Relaxed surfaces of In3Al3SiS8 (P222)

Miller indices refer to the conventional cell with roughly a = 7.8 Å, b = 7.8 Å, c = 5.8 Å. A slab's termination, or an adsorbate's site, needn't be the most stable one. Unless it was free, the lattice is the bulk crystal's, which may come from another functional.

A (110) slab (12 Al, 12 In, 32 S and 4 Si atoms), relaxed in r2SCAN+rVV10:
60
Lattice="11.0238 0 0 0 11.555 0 0 0 25.3637" pbc="T T F"
In 0.183 0.156 7.526
In 0.242 5.822 7.527
In 5.176 8.715 7.543
S 8.2 1.282 8.17
S 2.695 4.411 8.186
S 8.193 7.098 8.227
S 2.671 10.127 8.279
Al 8.183 2.849 9.781
Al 2.762 2.916 9.85
S 9.856 4.385 9.798
S 9.898 10.202 9.845
Si 8.222 11.544 9.849
S 4.47 1.444 9.929
S 1.02 1.458 9.917
S 6.548 4.407 9.869
Si 8.206 5.759 9.887
S 4.417 7.311 9.931
Al 8.283 8.622 9.869
S 6.591 10.134 9.911
Al 2.757 0.007 10.043
Al 2.742 5.782 9.954
S 0.954 7.177 10.005
Al 2.616 8.682 10.007
S 8.224 1.36 11.494
S 8.287 7.117 11.55
S 2.783 4.304 11.648
S 2.679 10.098 11.746
In 5.442 1.441 12.548
In 0.017 2.937 12.576
In 5.508 4.328 12.595
In 5.549 7.219 12.816
In 10.974 8.715 12.788
In 5.482 10.106 12.769
S 8.312 4.321 13.617
S 8.208 10.082 13.715
S 2.704 1.339 13.814
S 2.767 7.137 13.87
Al 8.234 5.784 15.321
Al 8.249 0.005 15.41
S 10.036 1.4 15.359
S 6.574 1.534 15.433
Al 8.375 2.904 15.357
S 6.521 7.222 15.434
S 9.971 7.235 15.447
Al 2.708 2.845 15.495
S 1.093 4.424 15.519
S 4.4 4.357 15.453
Si 2.769 5.766 15.515
Al 8.229 8.694 15.514
S 4.442 10.185 15.495
Si 2.785 11.536 15.476
Al 2.808 8.627 15.583
S 1.135 10.162 15.566
S 2.798 1.321 17.136
S 8.32 4.349 17.085
S 2.791 7.06 17.194
S 8.296 10.188 17.178
In 10.749 0.045 17.837
In 5.814 2.937 17.821
In 10.808 5.933 17.838

A (100) slab (6 Al, 6 In, 16 S and 2 Si atoms), relaxed in r2SCAN+rVV10 with the first 11 atoms held:
30
Lattice="5.7775 0 0 0 7.7833 0 0 0 28.4393" pbc="T T F"
Si 0 0 12.299
Al 2.889 0 12.299
In 2.889 3.892 12.299
S 4.419 1.18 13.463
S 1.358 6.603 13.463
S 1.451 2.668 14.977
S 4.327 5.115 14.977
In 1.444 0 16.202
In 4.334 0 16.202
Al 0 3.892 16.202
Al 2.889 3.892 16.202
S 1.415 2.681 7.362
S 4.362 5.102 7.362
In 1.444 0.209 8.453
Al 2.889 3.892 8.55
In 4.334 7.574 8.453
Al 0 3.892 8.636
S 4.299 2.654 9.802
S 1.478 5.129 9.802
S 1.36 1.177 11.119
S 4.417 6.607 11.119
S 4.32 2.682 17.444
S 1.457 5.102 17.444
S 1.368 1.175 18.888
S 4.409 6.609 18.888
In 2.889 3.892 19.87
Si 0 0 20.089
Al 2.889 0 20.106
S 4.433 1.166 21.237
S 1.344 6.618 21.237

A (121) slab (12 Al, 12 In, 32 S and 4 Si atoms), relaxed in r2SCAN+rVV10 with the first 26 atoms held:
60
Lattice="9.712 0 0 2.8381 12.1181 0 0 0 25.5259" pbc="T T F"
Si 3.138 1.78 10.899
Al 4.557 7.839 10.899
S 3.265 3.905 11.14
S 4.686 10.069 11.172
S 4.881 0.716 11.547
In 7.134 2.67 11.645
S 6.397 6.726 11.562
S 10.702 10.739 11.733
S 9.285 4.73 11.831
S 1.394 1.328 12.06
S 2.716 7.38 12.111
Al 1.419 3.559 12.39
Al 2.838 9.618 12.39
In 7.694 9.618 12.39
In 5.416 4.449 13.136
Si 9.413 5.339 13.882
Al 10.832 11.398 13.882
S 9.54 7.465 14.123
S 8.123 1.511 14.155
S 1.444 4.275 14.53
S 2.96 10.285 14.545
In 3.697 6.23 14.628
S 4.427 2.181 14.716
S 5.848 8.289 14.814
S 7.669 4.887 15.043
S 8.991 10.94 15.094
In 5.502 9.198 7.012
S 6.68 0.255 8.146
S 8.165 6.469 8.171
S 11.119 9.122 8.179
Al 8.187 4.292 8.408
S 9.96 3.139 8.473
Si 9.592 10.325 8.532
S 4.479 7.226 8.727
In 3.71 11.094 8.713
S 3 1.19 8.855
S 6.166 3.825 9.129
In 11.059 6.036 9.254
S 7.681 9.856 9.257
Al 4.809 0.034 9.4
Al 6.303 6.08 9.38
In 9.007 1.104 9.99
In 1.356 1.06 15.318
Al 6.291 1.13 15.403
Al 7.701 7.135 15.405
In 1.941 7.431 16.419
In 10.659 9.973 16.813
Al 4.433 2.7 16.918
Si 5.997 8.895 16.873
S 6.076 11.026 17.111
S 4.56 4.958 17.262
S 7.728 7.871 17.532
S 6.305 1.674 17.574
Al 4.015 10.63 17.751
Al 2.493 4.463 17.899
S 11.969 11.832 17.923
S 2.492 2.297 18.01
S 4.219 8.439 18.022
In 7.557 4.242 18.133
S 10.617 5.877 18.123

A (131) slab (15 Al, 15 In, 40 S and 5 Si atoms), relaxed in r2SCAN+rVV10 with the first 27 atoms held:
75
Lattice="9.712 0 0 -0.5988 15.9588 0 0 0 25.9689" pbc="T T F"
S 0.99 10.985 11.005
In 8.853 1.013 11.294
S 6.397 7.01 11.588
S 3.265 4.16 11.7
Si 3.138 2.027 11.86
Al 2.838 10.006 11.86
In 7.694 10.006 11.86
S 2.716 7.755 12.004
S 9.285 5.099 12.225
In 7.134 3.041 12.427
S 4.881 1.103 12.696
S 1.249 14.276 12.844
Al 1.419 4.054 12.993
Al 1.12 12.034 12.993
S 1.394 1.8 13.085
S 7.265 15.039 13.27
In 5.416 5.067 13.559
S 2.96 11.064 13.853
S -0.172 8.215 13.965
Si 9.413 6.081 14.125
In 4.257 14.061 14.125
Al 9.113 14.061 14.125
S 8.991 11.81 14.269
S 5.848 9.154 14.489
In 3.697 7.095 14.692
S 1.444 5.157 14.961
S 8.123 2.371 15.109
S -0.269 11.859 7.267
In 3.841 10.357 7.748
S 5.777 12.953 7.796
S 1.322 8.667 7.885
Si -0.223 9.901 7.985
S 8.163 6.025 8.324
Al 7.556 11.847 8.534
S 4.454 6.954 8.714
S 7.597 9.574 8.788
Al 8.188 3.97 9.048
In 2.105 12.77 9.01
In 1.458 5.802 9.343
S 6.732 0.062 9.449
S 0.195 2.797 9.419
Al 6.268 5.958 9.541
Si 5.969 13.903 9.691
S 6.152 3.684 9.842
S 3.021 1.052 9.973
In 0.331 14.926 10.238
S 7.691 12.931 10.517
S 4.665 10.217 10.581
Al 4.879 0.035 10.709
Al 4.553 7.946 10.694
S 4.236 13.74 10.953
Al 7.97 0.148 15.218
Al 7.708 8.141 15.286
S 7.688 5.886 15.419
S 4.422 3.078 15.64
In 0.942 11.135 16.143
S -0.551 15.07 16.148
In 1.891 8.545 16.216
S 6.033 12.275 16.189
In 1.595 2.031 16.291
Si 6 10.118 16.398
Al 6.33 2.176 16.465
S 5.591 15.861 16.593
Al 3.964 11.964 16.906
S 2.211 13.176 16.949
S 7.756 9.3 17.229
S 4.569 6.336 17.546
S 4.237 9.892 17.62
Al 4.503 4.051 17.671
Al 2.505 5.925 18.245
S 0.9 7.347 18.2
In 7.353 14.367 18.213
S 6.416 3.206 18.464
In 7.546 5.875 18.545
S 2.546 3.828 18.789

A (211) slab (12 Al, 12 In, 32 S and 4 Si atoms), relaxed in r2SCAN+rVV10 with the first 27 atoms held:
60
Lattice="9.6933 0 0 -2.8062 12.1255 0 0 0 25.5398" pbc="T T F"
Si 0 2.513 10.903
In 4.847 2.513 10.903
Al -1.403 8.576 10.903
S 0.138 0.391 11.167
S -1.278 6.345 11.178
S 1.757 3.559 11.545
In 2.583 7.689 11.649
S 0.436 9.69 11.567
S 4.721 5.679 11.739
S 3.305 11.712 11.844
S 7.936 2.966 12.043
S 6.451 9.039 12.114
Al 7.971 0.738 12.396
Al 6.568 6.801 12.396
In 0.86 5.913 13.143
Al 4.847 5.026 13.89
In -1.403 11.089 13.89
Si 3.444 11.089 13.89
S 4.972 2.796 14.165
S 3.582 8.967 14.154
S 8.007 0.009 14.531
In -0.86 4.139 14.636
S 6.686 6.14 14.553
S 1.278 2.129 14.726
S -0.138 8.162 14.831
S 1.686 11.542 15.03
S 3.007 5.489 15.101
In 1.014 0.895 6.996
S 2.165 9.962 8.141
In 7.975 6.245 8.232
S 5.13 7.307 8.15
S 3.727 3.918 8.252
Al 5.025 0.001 8.446
Si 3.691 5.973 8.489
S 6.66 1.329 8.615
S -1.499 9.117 8.724
In 5.837 11.511 8.662
S -0.076 3.054 8.819
S 2.957 0.433 9.12
S 1.738 6.449 9.058
Al 1.757 4.189 9.386
Al 0.307 10.279 9.379
In 4.349 9.43 10.095
Al 3.142 3.188 15.417
Al 1.74 9.269 15.45
In 7.105 2.868 16.358
Al 1.311 1.331 16.849
In 4.705 7.244 16.885
Si -0.023 7.579 16.908
S -1.732 11.217 16.973
In 5.574 0.73 17.086
S 0.122 5.431 17.137
S 3.29 2.205 17.493
S 1.691 8.613 17.579
Al 5.974 11.881 17.628
Al 7.762 5.825 17.855
S 9.149 1.902 18.039
S 6.052 4.585 18.012
S -1.8 8.001 18.018
S 4.091 10.89 18.007

A (010) slab (6 Al, 6 In, 16 S and 2 Si atoms), relaxed in r2SCAN+rVV10 with the first 11 atoms held:
30
Lattice="5.7775 0 0 0 7.8066 0 0 0 28.4188" pbc="T T F"
In 1.444 0 12.285
In 4.334 0 12.285
Si 0 3.903 12.285
Al 2.889 3.903 12.285
S 4.419 2.739 13.466
S 1.358 5.067 13.466
S 1.451 1.225 14.953
S 4.327 6.581 14.953
Al 0 0 16.177
Al 2.889 0 16.177
In 2.889 3.903 16.177
S 1.437 1.261 7.383
S 4.341 6.545 7.383
In 2.889 3.903 8.329
Al 0 0 8.528
Al 2.889 0 8.5
S 4.313 1.246 9.786
S 1.464 6.561 9.786
S 1.36 2.73 11.127
S 4.418 5.076 11.127
S 4.327 1.208 17.457
S 1.45 6.598 17.457
S 1.368 2.745 18.866
S 4.41 5.062 18.866
In 4.338 0.132 19.937
In 1.44 7.674 19.937
Si 0 3.903 20.027
Al 2.889 3.903 20.065
S 4.436 2.742 21.229
S 1.342 5.064 21.229

A (101) slab (18 Al, 18 In, 48 S and 6 Si atoms), relaxed in r2SCAN+rVV10 with the first 36 atoms held:
90
Lattice="9.712 0 0 0 15.5666 0 0 0 28.272" pbc="T T F"
Al 4.856 0 11.814
Al 0 3.892 11.814
In 4.856 3.892 11.814
Al 4.856 7.783 11.814
Al 0 11.675 11.814
In 4.856 11.675 11.814
S 7.864 5.115 12.251
S 7.864 12.898 12.251
S 3.01 1.18 12.352
S 3.01 8.964 12.352
In 8.853 0 12.974
In 8.853 7.783 12.974
S 0.122 2.668 13.709
S 4.881 6.603 13.737
S 0.122 10.452 13.709
S 4.881 14.386 13.737
Si 3.138 0 14.136
Al 7.994 3.892 14.136
Si 3.138 7.783 14.136
Al 7.994 11.675 14.136
S 1.394 6.603 14.535
S 1.394 14.386 14.535
S 6.153 2.668 14.563
S 6.153 10.452 14.563
In 7.134 0 15.298
In 7.134 7.783 15.298
S 3.265 1.18 15.92
S 3.265 8.964 15.92
S 8.123 5.115 16.021
S 8.123 12.898 16.021
Al 1.419 0 16.458
In 1.419 3.892 16.458
Al 6.275 3.892 16.458
Al 1.419 7.783 16.458
In 1.419 11.675 16.458
Al 6.275 11.675 16.458
In 8.618 4.652 7.423
S 2.758 12.372 7.438
S 5.983 9.622 7.517
S 1.63 5.294 7.604
S 6.735 1.506 7.87
Al 4.154 10.774 7.946
Al 8.931 0.99 8.055
In 1.904 0.788 8.505
S 8.037 7.283 8.641
S 3.593 2.503 8.965
Si 6.276 8.273 9.189
S 8.438 14.603 9.176
Al 1.895 3.859 9.296
In 2.126 7.046 9.339
Al 1.829 11.585 9.357
Si 6.651 0.169 9.515
S 3.239 9.879 9.658
S 9.439 10.765 9.723
S 9.578 2.807 9.761
S 4.77 6.738 9.75
S 4.909 14.535 9.805
In 9.655 8.289 10.378
In 0.91 15.227 10.857
S 6.512 9.165 11.149
S 1.936 4.989 11.287
S 1.894 12.832 11.282
S 6.727 1.221 11.418
S 9.26 9.005 16.854
S 4.381 5.048 16.99
S 4.339 12.772 16.985
S 9.475 1.382 17.123
In 5.366 7.444 17.415
In 6.332 0.506 17.894
S 6.548 2.982 18.549
S 1.366 6.752 18.467
S 6.409 10.59 18.511
S 1.505 14.521 18.522
S 3.036 2.096 18.614
Si 9.336 7.952 18.757
Al 4.446 3.802 18.915
In 4.149 14.829 18.933
Al 4.38 11.642 18.976
Si -0.001 0.49 19.083
S 7.549 6.82 19.096
S 2.682 10.287 19.307
S 7.95 15.066 19.631
In 4.371 8.572 19.767
Al 7.056 8.773 20.217
Al 2.121 2.991 20.326
S 9.252 9.289 20.402
S 4.645 13.077 20.668
S 0.292 1.838 20.755
S 3.517 4.589 20.835
In 7.369 12.435 20.849

A (031) slab (15 Al, 15 In, 40 S and 5 Si atoms), relaxed in r2SCAN+rVV10 with the first 25 atoms held:
75
Lattice="7.8066 0 0 0 18.9998 0 0 0 26.1095" pbc="T T F"
Si 3.903 5.27 11.312
Al 0 14.77 11.312
In 3.903 14.77 11.312
S 5.067 3.548 11.833
S 1.225 12.957 11.839
In 0 6.587 11.904
S 6.581 0.23 11.974
S 2.739 9.786 12.046
Al 3.903 7.906 12.496
Al 0 17.406 12.496
S 2.739 6.026 12.945
S 6.581 15.581 13.017
In 0 9.224 13.088
S 1.225 2.854 13.152
S 5.067 12.263 13.158
Al 0 1.041 13.679
In 3.903 1.041 13.679
Si 3.903 10.541 13.679
S 5.067 8.818 14.199
S 1.225 18.228 14.206
S 6.581 5.501 14.341
In 0 11.858 14.27
S 2.739 15.056 14.413
Al 0 3.676 14.862
Al 3.903 13.176 14.862
In 0.347 14.376 7.222
S 6.299 8.631 7.33
S 2.675 18.227 7.447
S 6.75 4.795 8.077
Al 7.239 6.852 8.195
S 1.056 11.368 8.327
In 7.704 17.528 8.35
S 5.011 1.695 8.408
S 2.867 14.318 8.354
Al 3.359 16.356 8.413
Al 7.684 9.557 8.849
In 3.953 9.74 8.927
Si 3.853 0.043 9.05
S 1.098 7.722 9.397
In 7.73 1.276 9.646
S 2.78 4.591 9.632
S 6.567 13.978 9.629
S 4.924 17.298 9.695
Al 3.902 2.707 10.084
Al 7.781 12.128 10.123
In 7.76 4.116 10.345
S 2.71 0.865 10.657
S 6.531 10.324 10.671
S 5.055 7.016 10.784
S 1.206 16.625 10.768
S 5.095 17.468 15.241
S 6.42 1.944 15.267
S 2.772 11.301 15.36
S 1.259 8.169 15.516
In 0.176 14.263 15.706
Al 0.082 6.33 16
Si 3.947 15.827 16.005
In 4.238 5.966 16.264
In 7.681 17.105 16.266
S 1.278 4.48 16.513
S 5.091 14.103 16.56
S 3.378 1.406 16.791
S 6.576 10.755 16.811
Al 4.281 18.41 17.156
Si 5.384 1.927 17.294
Al 0.083 8.913 17.284
S 2.961 16.688 17.679
S 6.752 7.061 17.821
S 5.542 3.792 18.085
Al 0.346 11.592 18.062
S 1.25 13.533 18.059
S 6.136 0.149 18.238
In 3.637 11.794 18.491
S 1.355 9.866 18.924
In 0.197 4.664 19.148

A (120) slab (9 Al, 9 In, 24 S and 3 Si atoms), relaxed in r2SCAN+rVV10 with the first 18 atoms held:
45
Lattice="5.7775 0 0 0 17.4457 0 0 0 26.5301" pbc="T T F"
S 4.419 7.481 10.819
S 4.327 3.379 11.201
S 1.358 5.397 11.857
S 1.451 1.186 12.294
Si 0 6.966 12.394
Al 2.889 6.966 12.394
In 2.889 15.689 12.394
S 1.451 12.746 12.494
S 1.358 8.534 12.931
S 4.327 10.553 13.587
S 4.419 6.451 13.97
In 1.444 3.472 14.136
In 4.334 3.472 14.136
Al 0 12.195 14.136
Al 2.889 12.195 14.136
S 4.419 0.494 14.301
S 4.327 13.838 14.684
S 1.358 15.856 15.34
S 4.419 14.665 7.279
In 1.427 0.257 7.428
In 4.322 17.437 7.392
S 1.333 12.526 8.315
Al 2.882 14.062 8.85
Si 5.769 14.083 8.866
S 1.412 2.316 9.01
S 1.361 15.662 9.391
S 4.301 0.117 10.05
S 4.413 13.538 10.402
Al 2.869 1.799 10.677
Al 5.763 1.76 10.704
In 1.441 10.662 10.86
In 4.34 10.323 10.953
S 1.44 11.548 15.682
S 1.472 5.8 15.869
Si 0.008 17.398 15.884
Al 2.918 17.36 15.905
In 2.858 8.637 16.077
S 1.397 1.557 16.368
S 4.321 3.595 17.016
Al 0.014 5.267 17.546
S 4.464 16.936 17.463
Al 2.915 5.305 17.552
S 4.368 6.913 18.036
In 2.72 2.147 19.092
S 1.471 4.698 19.151

A (111) slab (9 Al, 9 In, 24 S and 3 Si atoms), relaxed in r2SCAN+rVV10 with the first 18 atoms held:
45
Lattice="9.6933 0 0 3.4436 9.081 0 0 0 26.3042" pbc="T T F"
S 9.555 3.271 11.015
Al 4.847 0 11.158
Al 1.722 4.54 11.158
S 6.686 1.271 11.418
S 3.007 0.836 12.15
S 8.416 7.065 12.152
In 12.276 8.489 12.155
S 4.721 6.62 12.901
In 4.847 3.356 13.152
Si 9.693 3.356 13.152
Al 6.568 7.896 13.152
S 1.757 4.554 13.414
S 9.832 1.438 14.1
S 7.936 4.159 14.079
In 10.554 7.303 14.15
S 6.111 0.901 15.003
Al 7.971 2.171 15.146
Al 4.847 6.711 15.146
S 10.159 3.945 7.478
In 2.382 1.96 7.736
Al 8.491 2.644 7.711
S 8.412 0.48 8.083
S 6.463 3.299 8.196
S 5.059 6.911 8.791
S 8.182 8.996 8.929
Al 6.525 1.23 9.125
In 8.161 5.761 9.064
Si 3.607 5.816 9.56
In 0.893 0.451 9.965
S 11.401 6.527 10.09
S 3.638 3.817 10.167
S 6.651 7.991 15.484
S 4.96 4.616 16.118
In 9.298 5.862 16.213
S 3.003 7.431 16.232
Al 2.963 5.31 16.782
Si 6.119 0.983 17.132
In 1.112 1.257 17.206
S 10.946 4.22 17.444
S 7.84 2.215 17.452
S 4.233 1.694 17.85
In 6.954 5.4 17.758
Al 7.335 8.555 17.865
S 9.567 8.12 18.018
S 5.904 7.359 18.961

A (111) slab (9 Al, 9 In, 24 S and 3 Si atoms), relaxed in r2SCAN+rVV10 with the first 15 atoms held:
45
Lattice="9.6933 0 0 3.4436 9.081 0 0 0 25.4507" pbc="T T F"
S 9.555 3.271 11.158
Al 4.847 0 11.301
Al 1.722 4.54 11.301
S 6.686 1.271 11.561
S 3.007 0.836 12.293
S 8.416 7.065 12.295
In 12.276 8.489 12.297
S 4.721 6.62 13.044
In 4.847 3.356 13.295
Si 9.693 3.356 13.295
Al 6.568 7.896 13.295
S 1.757 4.554 13.557
S 9.832 1.438 14.243
S 7.936 4.159 14.222
In 10.554 7.303 14.293
S 10.612 3.183 7.082
S 3.193 5.912 7.17
Al 8.73 2.344 7.658
Al 4.262 7.83 7.653
In 2.002 1.118 8.062
S 8.447 0.202 8.183
S 6.805 3.179 8.217
S 4.692 0.046 9.024
Al 6.613 1.205 9.286
Si 3.379 5.728 9.266
In 8.162 5.958 9.342
S 5.072 6.981 9.656
S 3.507 3.791 10.144
S 11.328 6.541 10.297
In 0.979 0.622 10.612
S 6.052 1.02 15.34
Al 8 2.146 15.314
Al 4.8 6.83 15.274
S 6.708 7.936 15.552
S 4.703 4.735 16.159
S 3 7.705 16.323
In 9.101 6.487 16.616
In 2.834 2.082 16.832
Al 2.811 5.618 16.917
Si 6.353 1.057 17.532
S 8.342 1.987 17.531
S 10.818 4.53 17.589
In 7.004 4.402 17.839
S 9.484 8.273 18.407
S 5.255 2.523 18.592
